Relaxed crystal structures

Cu2GeTe2S (Imm2), relaxed in r2SCAN:
{"group": "Imm2", "cell": {"a": 4.16, "b": 12.259, "c": 5.592}, "sites": [["Cu", "4d", 0, 0.3495, 0], ["Ge", "2a", 0, 0, 0.0404], ["Te", "4d", 0, 0.1705, 0.7596], ["S", "2b", 0, 0.5, 0.7664]]}

Cu2GeTe2S (Cc), relaxed in r2SCAN:
{"group": "Cc", "cell": {"a": 7.033, "b": 12.207, "c": 7.057, "beta": 109.52}, "sites": [["Ge", "4a", 0, 0.0777, 0], ["Cu", "4a", 0.0322, 0.4176, 0.0112], ["Cu", "4a", -0.0028, 0.775, 0.0172], ["Te", "4a", 0.3936, 0.0893, 0.1242], ["S", "4a", 0.3758, 0.424, 0.1258], ["Te", "4a", 0.3808, 0.7531, 0.1374]]}
